Relaxed crystal structures

Hf3Se (Cmcm), relaxed in r2SCAN:
{"group": "Cmcm", "cell": {"a": 3.565, "b": 10.227, "c": 8.774}, "sites": [["Hf", "4c", 0, 0.0608, 0.25], ["Hf", "8f", 0, 0.3658, 0.0396], ["Se", "4c", 0, 0.7759, 0.25]]}

HfNb (Pm-3m), relaxed in r2SCAN:
{"group": "Pm-3m", "cell": {"a": 3.439}, "sites": [["Hf", "1a", 0, 0, 0], ["Nb", "1b", 0.5, 0.5, 0.5]]}

HfNb (Imma), relaxed in r2SCAN:
{"group": "Imma", "cell": {"a": 3.41, "b": 4.929, "c": 9.556}, "sites": [["Hf", "4e", 0, 0.25, 0.1157], ["Nb", "4e", 0, 0.25, 0.6459]]}
